Relaxed structures from a DFT study of interstitial F at the (211) twin boundary in C11b MoSi2

They can include metastable forms and reference structures, such as a clean host or a free molecule. Learned potentials proposed many of the starting structures, and made any amorphous part.

A periodic cell (FMo54Si108), relaxed in r2SCAN with the first 27 atoms held:
163
Lattice="9.3072 3.9741 0 -2.8638 7.9482 0 0 0 25.7905" pbc="T T T"
Si 2.416 1.408 0
Mo 4.375 2.888 0
Si -0.39 4.099 0
Si 6.769 4.099 0
Si 4.564 5.382 0
Mo -0.637 6.862 0
Mo 6.523 6.862 0
Si 1.757 8.073 0
Si 6.712 9.357 0
Si 1.405 5.664 1.226
Si 8.564 5.664 1.226
Si 3.553 9.638 1.226
Mo 1.447 3.079 1.564
Mo 3.594 7.053 1.564
Mo 5.742 11.027 1.564
Si 3.587 4.451 1.991
Si -1.425 8.425 1.991
Si 5.735 8.425 1.991
Si 3.587 4.451 23.8
Si -1.425 8.425 23.8
Si 5.735 8.425 23.8
Mo 1.447 3.079 24.226
Mo 3.594 7.053 24.226
Mo 5.742 11.027 24.226
Si 1.405 5.664 24.564
Si 8.564 5.664 24.564
Si 3.553 9.638 24.564
Si 3.616 1.919 2.436
Si -1.395 5.893 2.433
Si 5.763 5.892 2.435
Mo 5.72 3.32 2.939
Mo 0.709 7.295 2.938
Mo 7.869 7.294 2.938
Si 0.694 4.712 3.415
Si 7.852 4.711 3.415
Si 2.84 8.687 3.416
Si 0.727 2.183 3.835
Si 2.873 6.158 3.838
Si 5.02 10.131 3.837
Mo 2.866 3.578 4.323
Mo -2.144 7.552 4.321
Mo 5.015 7.552 4.324
Si 5.008 4.987 4.817
Si -0.003 8.963 4.817
Si 7.157 8.962 4.81
Si 5.021 2.449 5.242
Si 0.012 6.425 5.236
Si 7.171 6.421 5.236
Mo 0.007 3.842 5.739
Mo 7.164 3.843 5.737
Mo 2.152 7.817 5.739
Si 0.004 1.262 6.195
Si 2.151 5.239 6.201
Si 4.294 9.213 6.198
Si 2.154 2.704 6.666
Si 4.297 6.678 6.664
Si 6.45 10.652 6.659
Mo 4.292 4.1 7.133
Mo -0.714 8.071 7.133
Mo 6.452 8.075 7.129
Si -0.708 5.496 7.594
Si 6.441 5.486 7.617
Si 1.425 9.468 7.626
Si -0.703 2.954 8.045
Si 6.448 2.955 8.056
Si 1.439 6.93 8.057
Mo 8.606 4.354 8.534
Mo 3.577 8.34 8.538
Mo 1.431 4.365 8.555
Si 1.437 1.777 9.031
Si 3.57 5.759 9.033
Si 5.724 9.738 9.004
Si 5.718 7.183 9.415
Si 3.606 3.232 9.463
Si -1.405 7.195 9.471
Mo -1.422 4.61 9.945
Mo 5.737 4.633 9.928
Mo 0.727 8.595 9.933
Si 0.692 6.026 10.442
Si 7.882 5.971 10.379
Si 2.816 10.006 10.423
Si 0.753 3.477 10.89
Si 7.869 3.481 10.876
Si 2.862 7.466 10.889
Mo 0.712 0.875 11.315
Mo 2.865 4.869 11.325
Mo 4.984 8.846 11.251
Si 2.907 2.271 11.672
Si -2.165 6.247 11.725
Si 5.023 6.266 11.709
Si 7.079 7.633 12.092
Mo 7.105 5.005 12.832
Si -0.197 2.52 12.918
Si 4.691 3.813 12.898
Mo -0.038 5.064 12.851
Si 1.888 6.532 12.891
Si -0.322 7.802 12.896
Mo 2.055 9.033 12.886
Si 4.054 10.488 12.871
F 6.69 7.794 13.724
Si 2.868 2.269 14.131
Si 4.862 6.147 14.116
Si -2.082 6.323 14.17
Mo 0.701 0.874 14.487
Mo 2.793 4.829 14.478
Mo 4.966 8.83 14.487
Si 0.654 3.505 14.912
Si 7.854 3.473 14.886
Si 2.82 7.471 14.906
Si 2.805 10.014 15.343
Si 0.666 6.03 15.369
Si 7.854 5.999 15.399
Mo 5.721 4.625 15.851
Mo -1.42 4.663 15.942
Mo 0.72 8.603 15.86
Si 3.583 3.225 16.335
Si 5.726 7.191 16.339
Si -1.41 7.21 16.372
Si 1.417 1.79 16.762
Si 3.555 5.756 16.755
Si 5.709 9.735 16.772
Mo 1.423 4.363 17.249
Mo 8.576 4.365 17.245
Mo 3.566 8.344 17.229
Si 6.435 2.955 17.736
Si 1.43 6.93 17.743
Si -0.718 2.951 17.756
Si -0.726 5.504 18.184
Si 6.424 5.495 18.164
Si 1.414 9.472 18.166
Mo 4.287 4.104 18.658
Mo -0.722 8.082 18.673
Mo 6.427 8.074 18.668
Si 2.142 2.709 19.126
Si 4.29 6.68 19.124
Si 6.437 10.654 19.131
Si -0.008 1.264 19.592
Si 2.139 5.239 19.59
Si 4.286 9.213 19.587
Mo 7.155 3.843 20.05
Mo 2.146 7.82 20.049
Mo -0.003 3.845 20.059
Si 5.015 2.452 20.547
Si 7.161 6.424 20.55
Si 0.004 6.426 20.555
Si 5.001 4.99 20.972
Si -0.009 8.967 20.979
Si 7.15 8.963 20.975
Mo 2.862 3.58 21.47
Mo -2.15 7.554 21.471
Mo 5.008 7.553 21.469
Si 0.72 2.185 21.953
Si 2.869 6.158 21.952
Si 5.015 10.132 21.951
Si 0.69 4.713 22.376
Si 7.848 4.713 22.373
Si 2.837 8.688 22.373
Mo 5.717 3.321 22.852
Mo 0.707 7.297 22.854
Mo 7.864 7.295 22.854
Si 3.614 1.92 23.354
Si -1.398 5.893 23.353
Si 5.761 5.893 23.351

A slab (FMo54Si108), relaxed in r2SCAN with the first 27 atoms held:
163
Lattice="9.3072 3.9741 0 -2.8638 7.9482 0 0 0 37.88" pbc="T T F"
Si 3.594 4.459 16.245
Si -1.418 8.433 16.245
Si 5.742 8.433 16.245
Mo 1.453 3.088 16.674
Mo 3.601 7.062 16.674
Mo 5.749 11.036 16.674
Si 1.408 5.668 17.004
Si 8.568 5.668 17.004
Si 3.556 9.642 17.004
Si 2.414 1.414 18.241
Mo 4.373 2.893 18.238
Si -0.395 4.103 18.222
Si 6.764 4.103 18.222
Si 4.562 5.388 18.241
Mo -0.639 6.867 18.238
Mo 6.521 6.867 18.238
Si 1.752 8.077 18.222
Si 6.71 9.362 18.241
Si 1.387 5.667 19.472
Si 8.547 5.667 19.472
Si 3.535 9.641 19.472
Mo 1.431 3.083 19.799
Mo 3.579 7.056 19.799
Mo 5.727 11.031 19.799
Si 3.576 4.454 20.228
Si -1.435 8.428 20.228
Si 5.724 8.428 20.228
Si 2.682 2.358 6.5
Si 4.83 6.332 6.5
Si 6.977 10.306 6.499
Mo 0.689 0.852 6.986
Mo 2.837 4.826 6.986
Mo 4.985 8.8 6.986
Si 0.677 3.492 7.382
Si 7.837 3.493 7.382
Si 2.825 7.467 7.382
Si 0.742 5.976 7.827
Si 7.901 5.976 7.827
Si 2.89 9.951 7.827
Mo -1.43 4.635 8.3
Mo 5.73 4.635 8.3
Mo 0.718 8.609 8.3
Si 3.605 3.22 8.677
Si -1.406 7.194 8.677
Si 5.753 7.194 8.677
Si 1.425 1.798 9.207
Si 3.573 5.772 9.207
Si 5.721 9.746 9.207
Mo 1.433 4.366 9.72
Mo 8.592 4.366 9.72
Mo 3.58 8.34 9.72
Si -0.712 2.965 10.15
Si 6.447 2.965 10.15
Si 1.436 6.939 10.15
Si -0.714 5.507 10.583
Si 6.445 5.507 10.583
Si 1.433 9.481 10.583
Mo 4.307 4.109 11.089
Mo -0.705 8.084 11.089
Mo 6.455 8.084 11.089
Si 2.161 2.71 11.556
Si 4.309 6.684 11.556
Si 6.457 10.658 11.556
Si 0.007 1.279 12.024
Si 2.155 5.253 12.024
Si 4.303 9.227 12.024
Mo 0.008 3.852 12.501
Mo 7.167 3.852 12.501
Mo 2.155 7.826 12.501
Si 5.029 2.456 12.981
Si 0.017 6.43 12.981
Si 7.177 6.43 12.981
Si 5.014 4.998 13.399
Si 0.003 8.972 13.399
Si 7.162 8.972 13.399
Mo 2.875 3.588 13.909
Mo -2.136 7.562 13.909
Mo 5.023 7.562 13.909
Si 0.733 2.192 14.389
Si 2.881 6.167 14.389
Si 5.028 10.141 14.389
Si 0.699 4.723 14.807
Si 7.859 4.723 14.807
Si 2.847 8.697 14.807
Mo 5.726 3.33 15.302
Mo 0.714 7.305 15.302
Mo 7.874 7.305 15.302
Si 3.619 1.927 15.788
Si -1.392 5.901 15.787
Si 5.767 5.901 15.787
Si 3.602 1.924 20.685
Si -1.409 5.898 20.685
Si 5.75 5.897 20.684
Mo 5.707 3.325 21.183
Mo 0.696 7.299 21.183
Mo 7.856 7.299 21.183
Si 0.68 4.717 21.666
Si 7.84 4.716 21.666
Si 2.828 8.69 21.666
Si 0.713 2.186 22.085
Si 2.861 6.16 22.085
Si 5.009 10.134 22.084
Mo 2.853 3.582 22.563
Mo -2.158 7.556 22.564
Mo 5 7.556 22.563
Si 4.993 4.994 23.069
Si -0.019 8.969 23.071
Si 7.141 8.969 23.07
Si 5.009 2.453 23.489
Si -0.002 6.428 23.49
Si 7.157 6.428 23.489
Mo -0.008 3.849 23.988
Mo 7.151 3.848 23.985
Mo 2.139 7.822 23.988
Si -0.011 1.27 24.459
Si 2.136 5.244 24.46
Si 4.284 9.217 24.458
Si 2.135 2.707 24.927
Si 4.284 6.681 24.925
Si 6.431 10.655 24.926
Mo 4.281 4.103 25.374
Mo -0.729 8.079 25.378
Mo 6.429 8.077 25.373
Si -0.726 5.504 25.856
Si 6.435 5.504 25.852
Si 1.422 9.475 25.856
Si -0.724 2.961 26.326
Si 6.436 2.96 26.323
Si 1.422 6.934 26.33
Mo 1.425 4.361 26.799
Mo 8.582 4.359 26.794
Mo 3.57 8.334 26.794
Si 1.41 1.783 27.305
Si 3.559 5.76 27.301
Si 5.707 9.731 27.3
Si 3.564 3.213 27.719
Si -1.447 7.193 27.734
Si 5.712 7.191 27.728
Mo -1.453 4.619 28.161
Mo 5.704 4.619 28.159
Mo 0.699 8.587 28.177
Si 0.679 6.019 28.683
Si 7.849 6.021 28.677
Si 2.842 9.998 28.68
Si 0.711 3.472 29.205
Si 7.882 3.472 29.194
Si 2.867 7.455 29.2
Mo 0.697 0.921 29.58
Mo 2.861 4.886 29.588
Mo 5.001 8.862 29.578
Si -2.146 6.235 30.049
Si 2.864 2.264 30.053
Si 5.027 6.232 30.054
Si 4.955 3.717 30.474
Si -0.065 7.745 30.539
Si 7.091 7.696 30.493
Mo -0.085 5.059 30.904
Mo 7.115 5.064 30.901
Mo 2.098 9.082 30.899
Si 1.898 6.447 31.316
Si -0.206 2.603 31.4
Si 4.139 10.555 31.379
F 2.58 7.41 32.514

A slab (FMo54Si108), relaxed in r2SCAN with the first 27 atoms held:
163
Lattice="9.3072 3.9741 0 -2.8638 7.9482 0 0 0 37.88" pbc="T T F"
Si 3.594 4.459 16.245
Si -1.418 8.433 16.245
Si 5.742 8.433 16.245
Mo 1.453 3.088 16.674
Mo 3.601 7.062 16.674
Mo 5.749 11.036 16.674
Si 1.408 5.668 17.004
Si 8.568 5.668 17.004
Si 3.556 9.642 17.004
Si 2.414 1.414 18.241
Mo 4.373 2.893 18.238
Si -0.395 4.103 18.222
Si 6.764 4.103 18.222
Si 4.562 5.388 18.241
Mo -0.639 6.867 18.238
Mo 6.521 6.867 18.238
Si 1.752 8.077 18.222
Si 6.71 9.362 18.241
Si 1.387 5.667 19.472
Si 8.547 5.667 19.472
Si 3.535 9.641 19.472
Mo 1.431 3.083 19.799
Mo 3.579 7.056 19.799
Mo 5.727 11.031 19.799
Si 3.576 4.454 20.228
Si -1.435 8.428 20.228
Si 5.724 8.428 20.228
F 5.466 7.161 5.368
Si 2.678 2.353 6.482
Si 7.023 10.305 6.503
Si 4.784 6.197 6.566
Mo 0.693 0.84 6.982
Mo 2.8 4.809 6.978
Mo 4.983 8.832 6.984
Si 2.819 7.494 7.343
Si 0.668 3.472 7.389
Si 7.84 3.466 7.408
Si 0.739 5.984 7.834
Si 7.912 5.981 7.829
Si 2.885 9.961 7.83
Mo -1.422 4.637 8.305
Mo 5.746 4.635 8.296
Mo 0.718 8.618 8.304
Si 3.595 3.221 8.675
Si -1.405 7.195 8.687
Si 5.751 7.204 8.681
Si 1.427 1.796 9.208
Si 3.565 5.769 9.202
Si 5.728 9.747 9.204
Mo 1.433 4.368 9.72
Mo 8.589 4.368 9.722
Mo 3.585 8.336 9.704
Si 1.437 6.942 10.15
Si -0.711 2.966 10.155
Si 6.448 2.962 10.164
Si -0.714 5.507 10.584
Si 6.445 5.51 10.584
Si 1.432 9.481 10.58
Mo 4.308 4.111 11.085
Mo -0.706 8.083 11.089
Mo 6.453 8.084 11.089
Si 2.162 2.713 11.558
Si 4.308 6.686 11.553
Si 6.458 10.66 11.561
Si 0.008 1.279 12.027
Si 2.155 5.253 12.024
Si 4.303 9.224 12.023
Mo 0.008 3.851 12.502
Mo 7.167 3.851 12.501
Mo 2.157 7.827 12.498
Si 5.029 2.457 12.98
Si 0.018 6.431 12.981
Si 7.177 6.431 12.982
Si 5.014 4.998 13.399
Si 0.003 8.972 13.4
Si 7.162 8.971 13.401
Mo 2.876 3.588 13.909
Mo -2.136 7.562 13.91
Mo 5.023 7.561 13.908
Si 0.733 2.193 14.389
Si 2.881 6.167 14.389
Si 5.028 10.141 14.389
Si 0.699 4.723 14.808
Si 7.859 4.723 14.809
Si 2.847 8.697 14.807
Mo 5.726 3.331 15.301
Mo 0.715 7.305 15.3
Mo 7.874 7.305 15.302
Si 3.62 1.927 15.789
Si -1.392 5.901 15.789
Si 5.767 5.901 15.789
Si 3.602 1.924 20.686
Si -1.409 5.898 20.686
Si 5.75 5.897 20.686
Mo 5.708 3.325 21.182
Mo 0.696 7.299 21.182
Mo 7.855 7.299 21.182
Si 0.68 4.717 21.666
Si 7.839 4.716 21.666
Si 2.828 8.691 21.666
Si 0.713 2.186 22.085
Si 2.861 6.16 22.085
Si 5.009 10.134 22.085
Mo 2.853 3.582 22.563
Mo -2.159 7.556 22.563
Mo 5.001 7.556 22.563
Si 4.992 4.995 23.072
Si -0.019 8.969 23.072
Si 7.14 8.969 23.072
Si 5.01 2.453 23.489
Si -0.002 6.427 23.489
Si 7.157 6.427 23.489
Mo -0.009 3.848 23.987
Mo 7.151 3.848 23.987
Mo 2.139 7.822 23.987
Si -0.012 1.27 24.459
Si 2.136 5.244 24.459
Si 4.284 9.218 24.459
Si 2.135 2.707 24.927
Si 4.283 6.681 24.927
Si 6.431 10.655 24.927
Mo 4.281 4.104 25.375
Mo -0.731 8.078 25.375
Mo 6.428 8.078 25.375
Si -0.726 5.504 25.856
Si 6.434 5.504 25.856
Si 1.422 9.478 25.856
Si -0.725 2.959 26.327
Si 6.434 2.959 26.327
Si 1.423 6.933 26.327
Mo 1.423 4.36 26.794
Mo 8.583 4.36 26.794
Mo 3.571 8.334 26.794
Si 1.411 1.784 27.301
Si 3.558 5.758 27.301
Si 5.706 9.732 27.301
Si 3.563 3.217 27.734
Si -1.449 7.191 27.734
Si 5.711 7.191 27.734
Mo -1.453 4.617 28.161
Mo 5.706 4.617 28.161
Mo 0.694 8.591 28.161
Si 0.687 6.024 28.678
Si 7.846 6.024 28.678
Si 2.835 9.998 28.678
Si 0.721 3.472 29.203
Si 7.88 3.471 29.203
Si 2.869 7.446 29.203
Mo 0.697 0.913 29.584
Mo 2.845 4.887 29.584
Mo 4.993 8.861 29.584
Si 2.868 2.254 30.057
Si -2.144 6.228 30.057
Si 5.016 6.228 30.057
Si 4.951 3.744 30.501
Si -0.06 7.718 30.501
Si 7.099 7.718 30.501
Mo -0.049 5.077 30.896
Mo 7.111 5.077 30.896
Mo 2.099 9.051 30.896
Si -0.202 2.609 31.382
Si 1.946 6.583 31.382
Si 4.093 10.557 31.382

A slab (FMo54Si108), relaxed in r2SCAN with the first 27 atoms held:
163
Lattice="9.3072 3.9741 0 -2.8638 7.9482 0 0 0 37.88" pbc="T T F"
Si 3.594 4.459 16.245
Si -1.418 8.433 16.245
Si 5.742 8.433 16.245
Mo 1.453 3.088 16.674
Mo 3.601 7.062 16.674
Mo 5.749 11.036 16.674
Si 1.408 5.668 17.004
Si 8.568 5.668 17.004
Si 3.556 9.642 17.004
Si 2.414 1.414 18.241
Mo 4.373 2.893 18.238
Si -0.395 4.103 18.222
Si 6.764 4.103 18.222
Si 4.562 5.388 18.241
Mo -0.639 6.867 18.238
Mo 6.521 6.867 18.238
Si 1.752 8.077 18.222
Si 6.71 9.362 18.241
Si 1.387 5.667 19.472
Si 8.547 5.667 19.472
Si 3.535 9.641 19.472
Mo 1.431 3.083 19.799
Mo 3.579 7.056 19.799
Mo 5.727 11.031 19.799
Si 3.576 4.454 20.228
Si -1.435 8.428 20.228
Si 5.724 8.428 20.228
F 6.211 9.541 5.196
Si 2.674 2.359 6.505
Si -2.183 6.306 6.478
Si 4.855 6.301 6.517
Mo 4.984 8.778 6.943
Mo 0.707 0.826 6.979
Mo 2.824 4.837 6.988
Si 0.668 3.496 7.369
Si 7.85 3.499 7.395
Si 2.846 7.452 7.417
Si 0.735 5.984 7.824
Si 7.91 5.984 7.798
Si 2.914 9.951 7.819
Mo 5.736 4.64 8.302
Mo -1.431 4.652 8.3
Mo 0.735 8.613 8.295
Si 3.614 3.223 8.673
Si -1.403 7.208 8.731
Si 5.753 7.2 8.679
Si 1.427 1.801 9.196
Si 3.577 5.768 9.212
Si 5.71 9.743 9.194
Mo 1.431 4.363 9.712
Mo 8.589 4.367 9.715
Mo 3.58 8.341 9.728
Si -0.713 2.957 10.146
Si 6.448 2.965 10.151
Si 1.437 6.939 10.152
Si -0.714 5.504 10.584
Si 6.446 5.51 10.585
Si 1.437 9.483 10.584
Mo 4.306 4.109 11.09
Mo -0.704 8.085 11.088
Mo 6.454 8.085 11.086
Si 2.159 2.712 11.555
Si 4.31 6.685 11.559
Si 6.455 10.659 11.553
Si 0.008 1.278 12.027
Si 2.154 5.251 12.023
Si 4.303 9.228 12.027
Mo 0.008 3.85 12.501
Mo 7.168 3.853 12.501
Mo 2.153 7.826 12.5
Si 5.029 2.457 12.981
Si 0.017 6.431 12.981
Si 7.177 6.431 12.981
Si 5.015 4.998 13.4
Si 0.004 8.973 13.403
Si 7.162 8.971 13.398
Mo 2.876 3.588 13.909
Mo -2.135 7.562 13.908
Mo 5.023 7.562 13.91
Si 0.732 2.194 14.389
Si 2.881 6.167 14.39
Si 5.029 10.141 14.39
Si 0.699 4.723 14.807
Si 7.858 4.723 14.807
Si 2.847 8.697 14.808
Mo 5.726 3.33 15.302
Mo 0.714 7.304 15.301
Mo 7.873 7.305 15.301
Si 3.62 1.928 15.789
Si -1.392 5.901 15.788
Si 5.768 5.901 15.789
Si 3.602 1.924 20.686
Si -1.409 5.898 20.686
Si 5.75 5.897 20.686
Mo 5.708 3.325 21.182
Mo 0.696 7.299 21.182
Mo 7.855 7.299 21.182
Si 0.68 4.717 21.666
Si 7.839 4.717 21.666
Si 2.828 8.691 21.666
Si 0.713 2.186 22.085
Si 2.861 6.16 22.085
Si 5.009 10.134 22.085
Mo 2.853 3.582 22.563
Mo -2.159 7.556 22.563
Mo 5.001 7.556 22.563
Si 4.992 4.995 23.072
Si -0.019 8.969 23.072
Si 7.14 8.969 23.072
Si 5.01 2.453 23.489
Si -0.002 6.427 23.489
Si 7.157 6.427 23.489
Mo -0.009 3.848 23.987
Mo 7.151 3.848 23.986
Mo 2.139 7.822 23.987
Si -0.011 1.27 24.459
Si 2.136 5.244 24.459
Si 4.284 9.218 24.459
Si 2.135 2.707 24.926
Si 4.283 6.681 24.926
Si 6.431 10.655 24.926
Mo 4.281 4.104 25.375
Mo -0.731 8.078 25.375
Mo 6.429 8.078 25.375
Si -0.726 5.504 25.856
Si 6.434 5.504 25.856
Si 1.422 9.478 25.856
Si -0.725 2.96 26.327
Si 6.434 2.959 26.327
Si 1.423 6.934 26.327
Mo 1.424 4.36 26.794
Mo 8.583 4.36 26.794
Mo 3.571 8.334 26.794
Si 1.411 1.784 27.301
Si 3.559 5.758 27.301
Si 5.706 9.732 27.301
Si 3.563 3.217 27.734
Si -1.449 7.192 27.734
Si 5.711 7.192 27.734
Mo -1.453 4.617 28.161
Mo 5.706 4.617 28.161
Mo 0.694 8.591 28.161
Si 0.687 6.024 28.678
Si 7.847 6.024 28.678
Si 2.835 9.998 28.678
Si 0.721 3.472 29.203
Si 7.88 3.472 29.203
Si 2.869 7.446 29.203
Mo 0.697 0.913 29.584
Mo 2.845 4.888 29.584
Mo 4.993 8.862 29.584
Si 2.868 2.254 30.057
Si -2.143 6.228 30.057
Si 5.016 6.228 30.056
Si 4.952 3.744 30.501
Si -0.06 7.718 30.501
Si 7.099 7.718 30.501
Mo -0.049 5.078 30.896
Mo 7.111 5.078 30.896
Mo 2.099 9.052 30.896
Si -0.202 2.61 31.382
Si 1.946 6.584 31.382
Si 4.093 10.558 31.382

A slab (FMo54Si108), relaxed in r2SCAN with the first 27 atoms held:
163
Lattice="9.3072 3.9741 0 -2.8638 7.9482 0 0 0 37.88" pbc="T T F"
Si 3.594 4.459 16.245
Si -1.418 8.433 16.245
Si 5.742 8.433 16.245
Mo 1.453 3.088 16.674
Mo 3.601 7.062 16.674
Mo 5.749 11.036 16.674
Si 1.408 5.668 17.004
Si 8.568 5.668 17.004
Si 3.556 9.642 17.004
Si 2.414 1.414 18.241
Mo 4.373 2.893 18.238
Si -0.395 4.103 18.222
Si 6.764 4.103 18.222
Si 4.562 5.388 18.241
Mo -0.639 6.867 18.238
Mo 6.521 6.867 18.238
Si 1.752 8.077 18.222
Si 6.71 9.362 18.241
Si 1.387 5.667 19.472
Si 8.547 5.667 19.472
Si 3.535 9.641 19.472
Mo 1.431 3.083 19.799
Mo 3.579 7.056 19.799
Mo 5.727 11.031 19.799
Si 3.576 4.454 20.228
Si -1.435 8.428 20.228
Si 5.724 8.428 20.228
F 2.586 5.25 4.953
Si 2.743 2.28 6.544
Si 6.998 10.307 6.495
Si 5.01 6.338 6.578
Mo 2.776 4.848 6.811
Mo 0.679 0.869 6.981
Mo 4.997 8.795 6.989
Si 0.674 3.477 7.418
Si 7.843 3.489 7.374
Si 2.836 7.498 7.386
Si 0.746 5.975 7.809
Si 7.898 5.983 7.821
Si 2.893 9.963 7.808
Mo -1.416 4.64 8.303
Mo 5.717 4.635 8.296
Mo 0.732 8.615 8.309
Si 3.593 3.235 8.675
Si -1.406 7.203 8.678
Si 5.756 7.213 8.733
Si 1.429 1.794 9.207
Si 3.557 5.767 9.184
Si 5.723 9.753 9.203
Mo 1.441 4.369 9.716
Mo 8.585 4.367 9.716
Mo 3.577 8.338 9.711
Si -0.711 2.964 10.157
Si 6.447 2.963 10.157
Si 1.437 6.936 10.157
Si -0.713 5.511 10.586
Si 6.444 5.504 10.589
Si 1.431 9.485 10.585
Mo 4.309 4.113 11.087
Mo -0.707 8.085 11.088
Mo 6.453 8.085 11.087
Si 2.162 2.713 11.558
Si 4.305 6.685 11.555
Si 6.456 10.662 11.558
Si 0.007 1.278 12.025
Si 2.158 5.254 12.026
Si 4.303 9.226 12.027
Mo 0.008 3.854 12.495
Mo 7.168 3.852 12.5
Mo 2.156 7.828 12.499
Si 5.028 2.459 12.98
Si 0.019 6.432 12.981
Si 7.177 6.431 12.983
Si 5.014 4.998 13.4
Si 0.003 8.972 13.401
Si 7.164 8.973 13.404
Mo 2.874 3.588 13.909
Mo -2.135 7.562 13.908
Mo 5.024 7.562 13.907
Si 0.733 2.193 14.39
Si 2.881 6.168 14.391
Si 5.028 10.142 14.39
Si 0.699 4.723 14.808
Si 7.859 4.722 14.808
Si 2.847 8.697 14.808
Mo 5.726 3.331 15.3
Mo 0.715 7.305 15.3
Mo 7.874 7.304 15.299
Si 3.619 1.928 15.79
Si -1.391 5.902 15.79
Si 5.768 5.902 15.79
Si 3.602 1.924 20.686
Si -1.41 5.898 20.686
Si 5.75 5.898 20.686
Mo 5.707 3.325 21.182
Mo 0.696 7.299 21.182
Mo 7.855 7.299 21.182
Si 0.68 4.717 21.666
Si 7.839 4.717 21.666
Si 2.828 8.691 21.666
Si 0.713 2.187 22.085
Si 2.861 6.161 22.085
Si 5.008 10.135 22.085
Mo 2.853 3.582 22.562
Mo -2.159 7.556 22.562
Mo 5 7.556 22.562
Si 4.992 4.995 23.072
Si -0.02 8.97 23.072
Si 7.14 8.97 23.072
Si 5.009 2.454 23.489
Si -0.002 6.428 23.489
Si 7.157 6.428 23.489
Mo -0.009 3.849 23.986
Mo 7.15 3.849 23.986
Mo 2.139 7.823 23.986
Si -0.012 1.271 24.459
Si 2.136 5.245 24.459
Si 4.284 9.219 24.459
Si 2.135 2.708 24.926
Si 4.283 6.682 24.926
Si 6.431 10.656 24.926
Mo 4.28 4.105 25.374
Mo -0.731 8.079 25.374
Mo 6.428 8.079 25.375
Si -0.726 5.505 25.856
Si 6.433 5.505 25.856
Si 1.422 9.479 25.855
Si -0.726 2.961 26.327
Si 6.434 2.961 26.327
Si 1.422 6.935 26.327
Mo 1.423 4.361 26.794
Mo 8.582 4.361 26.794
Mo 3.571 8.335 26.794
Si 1.41 1.785 27.301
Si 3.558 5.759 27.301
Si 5.706 9.733 27.301
Si 3.563 3.219 27.733
Si -1.449 7.193 27.733
Si 5.71 7.193 27.733
Mo -1.454 4.619 28.161
Mo 5.705 4.619 28.161
Mo 0.694 8.593 28.161
Si 0.687 6.026 28.678
Si 7.846 6.026 28.678
Si 2.835 10 28.678
Si 0.72 3.474 29.203
Si 7.88 3.474 29.203
Si 2.868 7.448 29.202
Mo 0.697 0.915 29.583
Mo 2.844 4.889 29.583
Mo 4.992 8.863 29.583
Si 2.868 2.256 30.056
Si -2.144 6.23 30.056
Si 5.015 6.229 30.056
Si 4.951 3.745 30.501
Si -0.061 7.72 30.5
Si 7.098 7.72 30.5
Mo -0.05 5.079 30.896
Mo 7.11 5.079 30.896
Mo 2.098 9.053 30.896
Si -0.203 2.611 31.382
Si 1.945 6.585 31.381
Si 4.093 10.559 31.381
